Relaxed structures from a DFT study of an ordered monolayer of the amine C18H39N (R-NH2 → RNH2*, R = octadecyl) on bare TiN(100)

They can include metastable forms, forms that only their symmetry keeps from distorting, and reference structures, such as a clean host or a free molecule. Many lattices were held, and may come from another functional. Learned potentials proposed many of the starting structures, and made any amorphous part.

A slab (36 C, 78 H, 30 N and 28 Ti atoms), relaxed in rev-vdW-DF2 with the first 28 atoms held:
172
Lattice="-5.7992 7.4561 0 -5.7992 -3.3138 0 0 0 48" pbc="T T F"
Ti -6.214 -1.243 1
N -4.142 -0.829 1
Ti -2.071 -0.414 1
N 0 0 1
N -6.628 0.828 1
Ti -4.557 1.243 1
N -2.485 1.657 1
N -9.113 2.485 1
Ti -7.042 2.9 1
N -4.971 3.314 1
Ti -2.9 3.728 1
Ti -9.527 4.556 1
N -7.456 4.971 1
Ti -5.385 5.385 1
N -6.214 -1.243 3.112
Ti -4.142 -0.829 3.112
N -2.071 -0.414 3.112
Ti 0 0 3.112
Ti -6.628 0.828 3.112
N -4.557 1.243 3.112
Ti -2.485 1.657 3.112
Ti -9.113 2.485 3.112
N -7.042 2.9 3.112
Ti -4.971 3.314 3.112
N -2.9 3.728 3.112
N -9.527 4.557 3.112
Ti -7.456 4.971 3.112
N -5.385 5.385 3.112
Ti -6.238 -1.247 5.23
N -4.149 -0.83 5.241
Ti -2.069 -0.414 5.237
N -6.624 0.833 5.242
Ti -4.535 1.247 5.232
N -2.486 1.654 5.238
N -9.118 2.482 5.246
Ti -7.044 2.912 5.229
N -4.97 3.314 5.243
Ti -2.897 3.717 5.229
N -11.592 4.144 5.243
Ti -9.501 4.561 5.229
N -7.455 4.975 5.237
Ti -5.405 5.383 5.232
Ti -5.789 -3.305 7.227
Ti -4.147 -0.829 7.223
Ti -6.631 0.836 7.229
Ti -9.109 2.485 7.238
Ti -4.97 3.318 7.232
Ti -2.494 1.651 7.322
Ti -7.464 4.953 7.316
N -6.202 -1.237 7.411
N -2.071 -0.415 7.389
N -8.702 0.421 7.412
N -4.567 1.244 7.384
N -7.039 2.89 7.412
N -9.536 4.557 7.402
N -5.372 5.39 7.401
N -2.368 1.636 9.641
N -7.345 5.213 9.616
H -6.472 5.758 9.59
H -7.367 -1.043 9.742
H -4.709 0.483 9.716
H -8.113 5.859 9.829
H -2.031 0.709 9.926
H -8.88 2.899 9.928
H -3.941 2.948 9.969
H -6.506 3.421 10.281
C -3.496 2.078 10.486
C -7.26 4.151 10.631
C -4.549 0.992 10.685
C -8.593 3.451 10.845
H -5.513 1.484 10.918
H -5.455 -1.654 11.021
H -9.388 4.206 11.005
H -4.356 4.531 11.429
H -3.139 2.432 11.475
H -3.312 -0.562 11.613
H -6.906 4.555 11.601
C -4.264 -0.021 11.796
C -5.408 -1.028 11.936
H -7.738 1.743 11.857
H -6.365 -0.465 11.968
C -8.53 2.499 12.036
C -4.045 5.096 12.325
H -0.856 -0.157 12.424
H -4.843 5.842 12.503
H -4.123 0.513 12.756
H -5.374 2.699 12.814
H -8.21 3.058 12.938
H -10.212 4.912 13.131
C -5.33 -1.925 13.17
C -0.754 0.484 13.325
H -1.668 1.11 13.35
H -3.059 3.5 13.405
C -3.946 4.154 13.526
C -5.184 3.286 13.733
H -7.86 5.537 13.835
H -6.072 3.933 13.864
H -5.229 -1.295 14.075
H -6.431 0.834 14.16
H -3.75 4.746 14.442
H -5.599 6.43 14.55
C -0.709 -0.396 14.574
C -7.736 6.165 14.741
H -2.847 -0.661 14.792
H -4.16 1.713 14.812
C -5.071 2.335 14.923
C -6.29 1.43 15.084
H -7.2 2.054 15.178
H -9.033 3.756 15.249
H -7.576 -1.003 15.549
H -0.602 0.246 15.47
H -4.92 2.92 15.852
H -6.756 4.637 15.919
C -7.664 5.268 15.977
H -5.291 -0.142 16.19
C -8.889 4.374 16.159
H -9.797 5.004 16.238
C -6.196 0.492 16.286
C -7.424 -0.397 16.463
H -8.326 0.24 16.553
H -4.391 5.279 16.679
H -7.532 5.896 16.879
H -2.925 0.501 16.963
H -6.042 1.091 17.206
H -7.892 2.824 17.294
C -8.793 3.462 17.383
H -6.43 -1.958 17.588
C -10.022 2.577 17.587
C -7.331 -1.318 17.678
H -5.124 6.529 17.687
C -2.763 1.113 17.872
H -3.663 1.751 17.966
H -5.513 3.472 18.12
H -8.632 4.08 18.288
H -4.047 -1.309 18.394
H -7.171 -0.708 18.589
H -9.011 1.02 18.699
C -4.11 4.974 18.805
H -1.753 -0.437 18.994
C -5.336 4.089 19.023
C -2.657 0.197 19.09
H -6.237 4.728 19.127
C -3.879 -0.695 19.299
H -4.782 -0.062 19.404
H -6.604 1.659 19.575
H -9.734 2.273 19.709
H -10.971 4.357 19.849
H -2.493 0.81 19.998
H -4.313 2.544 20.138
C -5.214 3.178 20.245
H -8.654 5.209 20.406
C -3.753 -1.608 20.519
C -6.435 2.288 20.472
H -7.339 2.921 20.569
C -4.978 -2.489 20.752
H -5.872 -1.848 20.879
H -7.703 -0.149 21.034
H -5.042 3.797 21.146
H -6.32 5.891 21.32
H -3.569 -0.991 21.42
H -5.4 0.77 21.61
C -6.31 1.392 21.704
H -9.759 3.393 21.83
C -7.53 0.495 21.913
C -10.642 4.047 21.966
H -8.443 1.094 22.064
C -6.089 6.509 22.203
H -1.17 -0.311 22.396
H -6.155 2.025 22.597
H -7.41 -0.162 22.79
H -10.431 4.658 22.863
H -5.967 5.834 23.065

A slab (36 C, 78 H, 30 N and 28 Ti atoms), relaxed in rev-vdW-DF2 with the first 28 atoms held:
172
Lattice="-5.7992 7.4561 0 -5.7992 -3.3138 0 0 0 48" pbc="T T F"
Ti -6.214 -1.243 1
N -4.142 -0.829 1
Ti -2.071 -0.414 1
N 0 0 1
N -6.628 0.828 1
Ti -4.557 1.243 1
N -2.485 1.657 1
N -9.113 2.485 1
Ti -7.042 2.9 1
N -4.971 3.314 1
Ti -2.9 3.728 1
Ti -9.527 4.556 1
N -7.456 4.971 1
Ti -5.385 5.385 1
N -6.214 -1.243 3.112
Ti -4.142 -0.829 3.112
N -2.071 -0.414 3.112
Ti 0 0 3.112
Ti -6.628 0.828 3.112
N -4.557 1.243 3.112
Ti -2.485 1.657 3.112
Ti -9.113 2.485 3.112
N -7.042 2.9 3.112
Ti -4.971 3.314 3.112
N -2.9 3.728 3.112
N -9.527 4.557 3.112
Ti -7.456 4.971 3.112
N -5.385 5.385 3.112
N -5.797 -3.31 5.234
Ti -6.213 -1.243 5.24
N -4.136 -0.825 5.246
Ti -2.047 -0.406 5.23
Ti -8.677 0.419 5.23
N -6.628 0.826 5.237
Ti -4.58 1.237 5.231
N -2.492 1.656 5.242
N -9.112 2.488 5.24
Ti -7.039 2.89 5.228
N -4.966 3.317 5.244
Ti -9.547 4.558 5.232
N -7.46 4.969 5.245
Ti -5.387 5.399 5.226
Ti -4.134 -0.82 7.231
Ti -2.49 1.659 7.23
Ti -9.11 2.492 7.227
Ti -4.969 3.319 7.229
Ti -7.45 4.977 7.236
Ti -6.634 0.817 7.318
Ti -5.808 7.441 7.316
N -6.212 -1.242 7.4
N -2.079 -0.414 7.406
N -4.549 1.248 7.415
N -7.044 2.912 7.406
N -2.91 3.726 7.39
N -9.512 4.561 7.395
N -5.378 5.376 7.399
N -5.629 -3.177 9.609
H -4.725 -2.684 9.585
N -6.623 1.015 9.634
H -6.412 2.022 9.612
H -2.324 2.057 9.771
H -7.066 5.118 9.787
H -6.341 -2.496 9.887
H -8.686 1.164 9.916
H -5.795 0.537 10.007
H -4.783 5.784 10.224
C -7.813 0.764 10.465
C -5.571 6.479 10.569
H -1.929 -1.005 10.744
C -2.236 2.599 10.735
C -6.892 5.731 10.695
H -3.81 0.281 11.038
H -4.372 2.716 11.009
H -7.152 -1.129 11.263
H -8.425 3.448 11.275
H -7.752 1.293 11.436
C -3.488 2.354 11.572
H -11.073 3.53 11.571
H -6.066 4.105 11.861
C -6.898 4.834 11.931
C -3.69 0.891 11.957
C -8.208 4.083 12.155
H -9.039 4.811 12.215
H -5.199 -1.404 12.391
H -5.803 1.062 12.388
H -2.775 0.51 12.453
H -3.44 2.966 12.495
H -9.726 1.843 12.831
H -6.679 5.448 12.827
C -4.888 0.682 12.881
C -5.102 -0.771 13.297
H -7.338 2.515 13.369
C -8.18 3.234 13.428
H -7.229 -0.61 13.646
H -0.823 0.254 13.736
C -9.475 2.474 13.704
H -4.201 -1.14 13.825
H -4.761 1.304 13.79
H -10.307 3.196 13.8
C -6.328 -0.964 14.184
H -7.947 3.884 14.294
H -5.161 3.525 14.353
C -0.74 0.906 14.629
H -8.586 0.88 14.872
H -2.871 1.068 14.959
C -9.419 1.604 14.96
H -6.24 -0.315 15.079
H -8.065 6.079 15.078
H -5.642 -2.758 15.177
C -4.922 4.162 15.226
H -5.755 4.886 15.302
C -1.973 0.721 15.508
H -9.174 2.234 15.837
H -6.378 1.864 15.87
C -2.182 -0.719 15.966
H -4.312 -0.542 16.315
H -1.891 1.378 16.397
H -4.039 2.59 16.426
H -9.53 4.463 16.408
C -4.884 3.302 16.489
H -7.083 6.392 16.514
C -6.178 2.527 16.735
H -7.03 3.235 16.769
C -3.411 -0.901 16.852
C -9.426 5.112 17.3
H -7.563 0.175 17.404
H -4.669 3.943 17.365
H -5.748 -2.146 17.69
H -3.315 -0.252 17.745
H -8.522 4.755 17.83
H -5.221 6.168 17.751
H -5.284 1.02 18.007
C -6.156 1.7 18.021
C -4.842 -2.521 18.206
C -7.428 0.883 18.245
H -8.309 1.555 18.211
C -10.867 3.49 18.646
H -5.997 2.372 18.885
H -2.899 1.783 18.98
H -4.721 -1.882 19.103
H -1.368 -0.417 19.117
H -9.95 3.108 19.134
H -6.652 4.567 19.14
H -6.518 -0.513 19.626
C -7.425 0.117 19.567
H -3.775 3.164 19.645
C -6.251 6.642 19.598
C -2.86 2.555 19.775
C -6.495 5.199 20.036
H -7.345 0.836 20.404
H -3.958 0.103 20.541
H -8.142 2.969 20.528
H -5.585 4.804 20.531
H -8.59 5.463 20.478
H -6.083 7.272 20.494
C -7.691 5.054 20.976
H -5.003 1.397 21.138
C -2.889 1.878 21.145
C -4.038 0.887 21.321
H -1.931 1.349 21.311
C -7.955 3.612 21.404
H -2.947 2.654 21.933
H -7.088 3.192 21.942
H -7.526 5.684 21.869
H -4.968 -1.657 22.07
H -8.831 3.537 22.068
H -6.136 -0.454 22.659
C -4.061 0.225 22.699
C -5.126 -0.864 22.822
H -3.065 -0.203 22.91
H -4.227 0.999 23.471
H -5.113 -1.338 23.815
